Relaxed surfaces of Y8O17 (P-1)

Miller indices refer to the conventional cell with roughly a = 3.8 Å, b = 3.9 Å, c = 49.9 Å, alpha = 88.7°, beta = 89.8°, gamma = 60.7°. A slab's termination, or an adsorbate's site, needn't be the most stable one. Unless it was free, the lattice is the bulk crystal's, which may come from another functional.

A (001) slab (34 O and 16 Y atoms), relaxed in r2SCAN+rVV10:
50
Lattice="3.7181 0 0 -1.8407 3.4214 0 0 0 63.4893" pbc="T T F"
O 2.886 0.182 7.567
O 2 3.1 8.576
Y 0.141 1.879 8.827
O 1.947 1.132 10.201
O 0.048 3.206 10.792
Y 1.909 2.466 12.146
O 0.048 1.238 12.647
O 1.907 2.458 14.432
Y 0.045 1.237 14.931
O 1.9 0.47 16.245
O 0.049 2.575 16.904
Y 1.904 1.808 18.218
O 0.042 0.586 18.716
O 1.901 1.805 20.501
Y 0.039 0.584 20.999
O 0.053 3.238 22.313
O 0.042 1.921 22.972
Y 1.897 1.153 24.286
O 1.913 3.353 24.784
O 1.894 1.151 26.569
Y 1.909 3.351 27.067
O 0.046 2.583 28.381
O 0.036 1.266 29.04
Y 1.891 0.499 30.354
O 1.906 2.699 30.852
O 1.888 0.496 32.637
Y 1.903 2.696 33.136
O 0.04 1.929 34.449
O 0.029 0.612 35.108
Y 0.044 3.266 36.422
O 1.9 2.044 36.92
O 0.04 3.263 38.705
Y 1.896 2.042 39.204
O 0.033 1.274 40.517
O -1.818 3.379 41.176
Y 0.037 2.611 42.49
O 1.893 1.39 42.988
O 0.034 2.609 44.773
Y 1.89 1.388 45.272
O 0.027 0.62 46.585
O 1.894 2.725 47.244
Y 0.031 1.958 48.558
O 1.886 0.737 49.057
O 0.028 1.957 50.842
Y 1.885 0.73 51.343
O -1.813 3.411 52.697
O 1.847 2.063 53.288
Y -0.066 1.317 54.662
O 1.794 0.095 54.913
O 0.908 3.013 55.923

A (012) slab (136 O and 64 Y atoms), relaxed in r2SCAN+rVV10:
200
Lattice="3.7181 0 0 -0.0012 49.6036 0 0 0 27.861" pbc="T T F"
O 1.91 22.178 7.585
O 3.072 25.493 7.552
O 0.106 26.627 7.625
O 1.933 29 7.704
O 1.931 35.116 7.914
O 1.91 3.963 8.014
O 1.902 10.129 8.049
Y 0.051 23.215 8.025
O 1.924 41.239 7.972
O 1.916 47.4 7.991
O 1.894 16.259 8.057
O 0.075 32.4 8.167
O 0.055 1.184 8.319
O 0.047 7.352 8.347
O 0.033 19.619 8.319
Y 0.071 30.221 8.29
O 0.07 38.475 8.272
O 0.062 44.622 8.299
O 0.039 13.515 8.389
Y 0.072 36.29 8.496
Y 0.065 42.433 8.546
Y 0.05 5.16 8.59
Y 0.042 11.325 8.628
Y 0.035 17.445 8.616
Y 0.057 48.598 8.565
Y 1.973 27.14 8.938
Y 1.934 33.137 9.11
Y 1.914 1.981 9.202
Y 1.906 8.147 9.231
Y 1.892 20.384 9.222
Y 1.928 39.259 9.164
Y 1.92 45.419 9.182
Y 1.898 14.309 9.268
O 1.991 23.91 9.415
O 0.971 24.872 9.491
O 1.937 30.823 9.536
O 1.908 5.839 9.75
O 0.107 28.42 9.74
O 1.931 36.947 9.679
O 1.923 43.111 9.707
O 1.915 49.278 9.725
O 1.9 12.005 9.786
O 1.893 18.17 9.796
O 0.025 21.866 9.874
O 0.075 34.457 9.999
O 0.068 40.598 10.049
O 0.053 3.325 10.088
O 0.045 9.489 10.124
O 0.06 46.764 10.066
O 0.037 15.666 10.166
O 2.949 26.039 10.847
O 0.092 29.064 11.041
O 0.046 22.643 11.115
O 0.05 4.217 11.215
O 0.042 10.388 11.245
O 0.073 35.304 11.162
O 0.065 41.489 11.179
O 0.057 47.657 11.193
O 0.033 16.575 11.281
O 1.874 26.951 11.26
O 1.937 32.813 11.476
O 1.928 38.977 11.527
O 1.92 45.156 11.548
O 1.913 1.719 11.57
O 1.905 7.883 11.597
O 1.897 14.057 11.632
O 1.885 20.274 11.604
Y 1.94 24.037 11.633
Y 1.939 30.554 11.697
Y 1.931 36.711 11.837
Y 1.908 5.624 11.908
Y 1.899 11.798 11.944
Y 1.922 42.896 11.865
Y 1.914 49.064 11.883
Y 1.889 18.002 11.95
Y 0.011 27.34 12.628
Y 0.078 33.408 12.578
Y 0.069 39.6 12.603
Y 0.061 45.778 12.628
Y 0.054 2.34 12.651
Y 0.046 8.505 12.674
Y 0.038 14.69 12.7
Y 0.024 20.894 12.739
O 0.08 31.127 12.861
O 0.071 37.332 12.928
O 0.056 0.077 12.972
O 0.048 6.24 12.995
O 0.04 12.418 13.024
O 0.03 18.637 13.045
O 0.08 24.381 12.95
O 0.063 43.516 12.951
O 1.921 28.742 13.21
O 1.936 34.807 13.283
O 1.927 41 13.307
O 1.919 47.174 13.329
O 1.912 3.734 13.353
O 1.904 9.902 13.38
O 1.895 16.105 13.397
O 1.873 22.349 13.351
O 2.753 25.328 13.35
O 1.908 4.6 14.532
O 1.074 26.446 14.511
O 1.954 29.426 14.51
O 1.932 35.67 14.464
O 1.923 41.873 14.481
O 1.915 48.04 14.508
O 1.9 10.774 14.554
O 1.891 16.967 14.578
O 1.906 23.032 14.651
O 0.079 33.137 14.816
O 0.069 39.356 14.837
O 0.054 2.094 14.889
O 0.046 8.259 14.91
O 0.037 14.442 14.933
O 0.029 27.393 14.911
O 0.06 45.534 14.866
O 0.028 20.647 15
Y 0.084 30.88 15.122
Y 0.048 5.996 15.233
Y 0.098 24.434 15.233
Y 0.071 37.084 15.161
Y 0.063 43.269 15.187
Y 0.055 49.435 15.21
Y 0.04 12.175 15.258
Y 0.031 18.367 15.283
Y 1.938 33.772 15.911
Y 1.927 39.977 15.917
Y 1.912 2.71 15.978
Y 1.904 8.879 15.996
Y 1.896 15.063 16.024
Y 1.919 46.15 15.953
Y 1.887 21.22 16.164
Y 1.887 27.737 16.228
O 1.93 37.717 16.229
O 1.915 0.451 16.291
O 1.907 6.618 16.313
O 1.898 12.797 16.334
O 1.941 31.501 16.257
O 1.921 43.891 16.264
O 1.89 18.962 16.385
O 1.952 24.823 16.601
O 0.076 35.199 16.58
O 0.067 41.386 16.616
O 0.059 47.557 16.646
O 0.052 4.117 16.668
O 0.044 10.286 16.682
O 0.036 16.47 16.699
O 0.062 29.132 16.746
O 0.017 22.71 16.82
O 0.878 25.735 17.014
O 0.072 36.108 17.695
O 0.064 42.286 17.737
O 0.049 5.01 17.795
O 0.041 11.177 17.812
O 0.056 48.449 17.773
O 0.034 17.317 17.862
O 0.084 29.908 17.987
O 1.912 2.496 18.136
O 0.002 23.355 18.121
O 1.934 33.604 18.065
O 1.926 39.769 18.075
O 1.918 45.935 18.111
O 1.904 8.663 18.154
O 1.896 14.827 18.182
O 1.89 20.951 18.325
O 2.855 26.903 18.37
O 1.836 27.865 18.446
Y 1.935 31.39 18.639
Y 1.929 37.465 18.593
Y 1.921 43.628 18.63
Y 1.914 0.189 18.659
Y 1.906 6.355 18.679
Y 1.898 12.515 18.697
Y 1.892 18.637 18.751
Y 1.853 24.634 18.923
Y 0.074 34.329 19.245
Y 0.067 40.45 19.233
Y 0.052 3.177 19.296
Y 0.044 9.342 19.315
Y 0.059 46.614 19.271
Y 0.037 15.484 19.365
O 0.055 0.986 19.542
O 0.076 32.156 19.542
O 0.069 38.259 19.472
O 0.061 44.422 19.514
O 0.047 7.152 19.562
O 0.039 13.299 19.589
Y 0.038 21.554 19.571
O 0.033 19.375 19.694
Y 0.058 28.559 19.836
O 1.933 35.515 19.804
O 1.925 41.645 19.812
O 1.917 47.811 19.847
O 1.91 4.374 19.87
O 1.902 10.535 19.889
O 1.895 16.658 19.947
O 1.894 22.775 20.157
O 0.003 25.147 20.236
O 0.755 26.281 20.309
O 1.917 29.596 20.276

A (013) slab (136 O and 64 Y atoms), relaxed in r2SCAN+rVV10 with the first 98 atoms held:
200
Lattice="3.7181 0 0 1.8761 50.0811 0 0 0 30.4176" pbc="T T F"
Y 3.799 18.866 11.939
O 3.795 15.026 11.953
O 1.902 32.517 12.133
O 1.922 5.26 12.227
Y 1.815 28.646 12.196
Y 3.792 12.776 12.347
O 3.769 36.194 12.267
O 3.789 8.936 12.361
O 2.015 25.515 12.638
O 3.792 49.251 12.634
Y 1.945 21.821 12.667
O 3.731 30.13 12.658
O 3.782 2.846 12.769
Y 3.786 6.686 12.755
O 4.676 26.452 13.044
O 3.785 43.161 13.042
Y 1.939 15.728 13.07
O 1.943 19.569 13.055
Y 0.061 0.596 13.162
O 3.802 23.286 13.16
O 1.934 46.837 13.177
Y 1.933 9.638 13.478
O 1.936 13.479 13.463
O 3.779 37.071 13.45
O 3.803 17.155 13.598
O 1.927 40.747 13.584
Y 1.931 44.587 13.57
Y 1.926 3.548 13.886
O 1.93 7.389 13.871
O 3.779 30.939 13.888
O 3.796 11.065 14.006
O 2.905 27.774 14.004
O 1.921 34.657 13.992
Y 1.924 38.497 13.978
O 1.923 1.299 14.279
Y 3.796 47.54 14.293
O 3.789 4.975 14.414
O 3.85 24.096 14.389
O 1.849 28.711 14.41
Y 1.919 32.404 14.381
Y 3.789 41.45 14.701
O 3.793 45.29 14.687
O 3.813 18.032 14.781
O 1.941 48.966 14.821
O 1.961 21.709 14.914
Y 2.048 25.58 14.852
Y 3.783 35.359 15.109
O 3.786 39.2 15.095
O 3.806 11.942 15.189
O 1.934 42.876 15.229
O 1.955 15.618 15.323
Y 1.958 19.458 15.309
O 3.78 33.109 15.503
O 3.8 5.852 15.596
Y 3.693 29.238 15.566
O 1.928 36.786 15.637
O 1.948 9.528 15.731
Y 1.952 13.368 15.717
Y 3.822 22.413 16.037
O 3.892 26.107 16.008
O 1.89 30.722 16.028
O 1.951 49.843 16.004
O 1.942 3.438 16.139
Y 1.945 7.278 16.124
Y 3.817 16.321 16.44
O 3.82 20.161 16.425
O 2.835 27.044 16.414
O 1.945 43.753 16.412
Y 1.938 1.188 16.532
O 1.962 23.878 16.529
O 3.811 47.429 16.546
Y 3.81 10.231 16.848
O 3.814 14.071 16.833
O 1.938 37.663 16.82
Y 3.808 45.179 16.94
O 1.962 17.747 16.968
O 3.805 41.339 16.954
O 3.807 7.981 17.241
Y 3.804 4.141 17.255
O 1.938 31.531 17.258
Y 3.801 39.089 17.348
O 1.955 11.657 17.375
O 1.065 28.366 17.374
O 3.798 35.249 17.362
O 0.082 1.891 17.649
Y 1.955 48.132 17.663
O 1.949 5.567 17.783
O 2.01 24.688 17.759
O 3.726 29.303 17.78
Y 3.796 32.996 17.751
Y 1.949 42.042 18.071
O 1.952 45.882 18.056
O 1.972 18.624 18.15
Y 3.925 26.172 18.221
O 3.818 49.558 18.191
O 3.838 22.301 18.284
Y 1.942 35.952 18.479
O 1.945 39.792 18.464
O 3.798 22.934 7.612
O 3.799 16.961 8.144
Y 1.939 23.872 8.065
O 1.944 20.363 8.31
O 3.791 10.894 8.574
Y 1.941 18.172 8.624
O 1.936 14.286 8.701
O 3.783 4.809 8.982
Y 1.933 12.12 9.044
O 1.928 8.203 9.108
O 4.017 25.176 9.107
Y 3.804 21.102 9.213
O 2.736 25.677 9.29
O 1.934 48.802 9.389
O 1.92 2.113 9.514
Y 1.925 6.036 9.452
Y 3.795 15.125 9.562
O 3.8 18.923 9.793
O 1.926 42.719 9.793
O 1.957 22.621 9.864
O 3.789 46.107 9.921
Y 3.794 50.028 9.859
Y 3.788 9.041 9.973
O 3.793 12.857 10.187
O 1.914 36.64 10.163
O 1.938 16.539 10.297
O 3.78 40.036 10.319
Y 3.786 43.941 10.265
Y 3.78 2.952 10.378
O 4.727 27.218 10.53
O 3.784 6.773 10.595
O 1.931 10.45 10.705
O 1.884 30.38 10.67
O 3.763 33.926 10.681
Y 3.775 37.866 10.65
Y 1.931 46.945 10.786
O 3.513 27.641 10.948
O 0.059 0.684 11.002
O 1.963 23.575 10.985
Y 3.749 31.75 11.03
O 1.922 4.359 11.109
Y 1.922 40.861 11.194
O 1.94 17.425 11.429
Y 3.851 25.086 11.379
O 1.928 44.677 11.409
O 3.805 21.12 11.547
O 3.792 48.351 11.516
Y 1.906 34.776 11.569
O 1.934 11.341 11.832
O 1.918 38.595 11.806
O 3.784 42.264 11.922
O 1.957 12.554 18.496
O 3.823 16.222 18.612
O 3.807 43.477 18.586
Y 3.835 20.041 18.849
O 1.949 6.467 18.902
O 1.936 33.698 18.871
O 3.813 10.141 19.008
Y 1.89 29.732 19.038
O 3.801 37.393 18.989
Y 3.819 13.956 19.224
O 1.942 0.377 19.309
O 3.806 4.052 19.416
Y 1.992 23.067 19.388
O 3.778 31.243 19.432
O 2.227 27.177 19.47
Y 3.81 7.873 19.632
O 1.978 20.891 19.736
O 3.856 24.438 19.747
O 3.81 44.368 19.712
Y 1.966 16.951 19.767
O 1.956 48.045 19.823
O 4.732 27.6 19.888
Y 0.085 1.785 20.04
O 1.961 14.782 20.099
O 3.803 38.278 20.12
Y 1.955 10.876 20.153
O 1.948 41.96 20.23
O 3.827 18.178 20.255
Y 1.953 45.777 20.445
O 1.952 8.71 20.497
Y 1.947 4.79 20.558
O 3.815 12.099 20.624
O 3.784 32.197 20.554
O 1.941 35.894 20.625
O 1.944 2.623 20.903
Y 1.945 39.693 20.855
O 3.807 6.016 21.029
Y 3.816 48.782 20.965
O 3.005 29.141 21.128
Y 1.937 33.715 21.204
O 1.723 29.642 21.311
O 3.813 46.615 21.309
Y 3.808 42.698 21.374
O 1.958 50.008 21.436
O 3.805 40.532 21.717
Y 3.8 36.646 21.794
O 1.95 43.923 21.844
O 3.796 34.454 22.108
O 1.942 37.857 22.273
Y 3.801 30.946 22.352
O 1.942 31.884 22.806

A (010) slab (136 O and 64 Y atoms), relaxed in r2SCAN+rVV10 with the first 76 atoms held:
200
Lattice="3.7181 0 0 -0.0379 49.3514 0 0 0 28.5941" pbc="T T F"
Y 0.038 10.552 11.918
Y 1.851 35.615 11.944
O 0.041 12.835 11.994
O 1.899 15.308 11.957
O 2.762 23.905 11.982
O 1.854 37.898 12.02
O -0.006 40.371 11.983
O 0.035 2.493 12.343
O 1.893 4.966 12.307
O -0.012 30.028 12.333
Y 1.896 7.249 12.382
O 1.817 27.584 12.358
Y -0.009 32.312 12.408
Y 0.044 16.596 12.766
O 0.047 18.88 12.841
O 1.937 21.324 12.816
Y 1.857 41.659 12.792
O 0.001 46.416 12.832
O 1.86 43.942 12.868
O 0.041 8.537 13.191
O 1.9 11.011 13.155
Y 1.903 13.294 13.23
O 0.991 25.003 13.193
O 1.855 33.6 13.217
O -0.005 36.074 13.181
Y -0.002 38.357 13.257
Y 0.134 22.682 13.573
Y 1.864 47.704 13.641
O 1.905 0.635 13.716
O 0.045 3.109 13.68
O 1.865 28.125 13.728
O 3.653 25.837 13.782
O 0.048 14.581 14.039
O 1.906 17.055 14.003
O 0.001 42.118 14.029
Y 1.908 19.34 14.084
O 1.861 39.644 14.065
Y 0.004 44.401 14.105
Y 1.908 4.397 14.489
O 0.052 9.153 14.529
Y 0.005 29.458 14.51
O 1.912 6.679 14.565
O 0.007 31.742 14.591
O 1.865 34.216 14.555
O 1.978 22.961 14.812
O 0.048 20.673 14.866
O 1.868 45.689 14.914
O 0.008 48.163 14.878
Y 0.049 1.094 14.953
Y 1.779 26.116 15.021
Y 1.915 10.441 15.337
O 1.918 12.724 15.413
O 0.058 15.198 15.377
O 0.921 23.795 15.402
Y 0.01 35.504 15.364
O 0.013 37.787 15.439
O 1.871 40.261 15.403
O 0.052 4.856 15.726
O 1.912 2.382 15.762
Y 0.055 7.138 15.802
O 3.694 27.474 15.778
O 1.866 29.918 15.753
Y 1.869 32.201 15.828
Y 1.921 16.486 16.186
O 0.096 21.213 16.236
Y 0.017 41.549 16.212
O 1.924 18.769 16.261
O 0.02 43.831 16.288
O 1.878 46.305 16.251
O 1.919 8.426 16.611
O 0.059 10.9 16.574
O 2.869 24.892 16.612
O 0.014 33.489 16.637
O 1.872 35.963 16.601
Y 0.062 13.183 16.65
Y 1.875 38.246 16.676
O 3.091 1.691 7.257
O 3.714 3.032 7.412
O 2.677 27.371 7.554
O 1.152 22.832 7.685
O 0.046 9.502 7.835
O 1.909 6.686 7.879
O 0.2 21.755 7.85
O 3.624 31.642 7.931
O 1.812 34.501 7.881
Y 1.937 4.545 8.081
Y 3.548 29.446 8.183
Y 0.825 26.388 8.341
O 0.599 23.968 8.364
Y 1.156 1.375 8.509
Y 1.905 10.609 8.545
Y 3.676 35.633 8.59
O 1.905 12.798 8.654
O 0.052 15.551 8.684
O -0.027 37.831 8.684
O 1.839 40.6 8.697
O 1.751 48.48 8.73
Y 0.049 7.413 8.867
Y 1.777 32.399 8.869
O 0.048 5.116 9.035
O 1.745 30.033 9.037
O 1.775 47.057 9.029
O 0.11 21.56 9.262
Y 1.913 16.652 9.397
Y -0.02 41.699 9.404
O 1.921 18.851 9.541
O 2.767 25.199 9.612
O -0.02 43.923 9.564
Y 0.047 13.443 9.669
Y 1.834 38.494 9.687
O 1.904 8.636 9.836
O 0.045 11.088 9.819
O 1.826 36.135 9.847
O 1.808 3.067 9.908
O 3.669 33.657 9.866
Y 2.046 22.94 9.999
O 0.124 28.067 10.039
Y 3.65 47.89 10.214
O 0.026 0.795 10.3
O 1.738 25.956 10.317
Y 0.063 19.428 10.576
Y 1.84 44.423 10.643
O 1.905 14.673 10.671
O 0.055 17.153 10.688
O -0.016 39.743 10.693
O 1.842 42.211 10.716
Y 0.049 4.473 11.099
O 1.9 9.262 11.131
O -0.017 34.314 11.141
O 0.039 6.798 11.179
Y 1.804 29.519 11.153
O 1.839 31.839 11.181
O 1.919 20.948 11.388
O 0.122 23.118 11.355
O -0.014 45.875 11.444
O 1.827 48.346 11.528
Y 1.911 1.243 11.611
Y 3.588 26.28 11.591
Y 2.043 22.519 17.003
Y -0.008 47.558 17.018
O 3.698 0.517 17.102
O 1.908 2.92 17.147
O 1.792 25.681 17.239
O -0.004 27.851 17.205
O 0.074 16.964 17.411
Y 0.109 19.28 17.439
O 1.884 41.999 17.435
O 1.93 14.491 17.451
O 0.023 39.535 17.473
Y 1.903 44.346 17.473
Y 0.044 4.264 17.823
O 0.063 6.431 17.907
O 1.929 9.145 17.884
O 1.863 31.647 17.906
O 0.017 34.128 17.922
Y 1.853 29.372 18.019
O 0.175 22.848 18.277
O 1.816 47.924 18.256
Y 1.728 0.761 18.565
O 1.789 20.737 18.554
Y 3.587 25.86 18.594
O 3.58 45.672 18.575
O 0.085 12.697 18.749
O 1.961 15.155 18.722
O 1.893 37.716 18.775
O 0.051 40.175 18.755
Y 0.077 10.375 18.9
Y 1.883 35.361 18.927
O 2.863 23.604 18.983
O -0.004 29.95 19.053
O 1.933 4.815 19.204
Y 1.93 7.335 19.196
Y 0.007 32.15 19.195
O 1.805 27.241 19.331
O 0.876 2.824 19.608
O 0.167 18.774 19.557
O 1.958 43.759 19.59
Y 0.135 16.412 19.724
Y 1.936 41.424 19.738
O 3.512 0.067 19.816
O 0.07 8.262 19.898
O 1.939 11.004 19.912
O 1.869 33.253 19.909
O 0.026 36.012 19.94
Y 1.954 13.196 20.015
Y 0.041 38.205 20.041
O 1.879 3.637 20.067
O 1.313 24.835 20.233
Y 2.883 47.358 20.167
Y 1.085 22.419 20.254
Y 2.082 19.363 20.41
Y 0.156 44.361 20.451
O 0.1 14.324 20.725
O 2.007 17.168 20.662
O 1.713 27.047 20.743
O 1.905 39.324 20.747
O 0.088 42.146 20.703
O 0.76 25.971 20.909
O 2.952 21.436 21.042
O 1.028 46.391 21.021
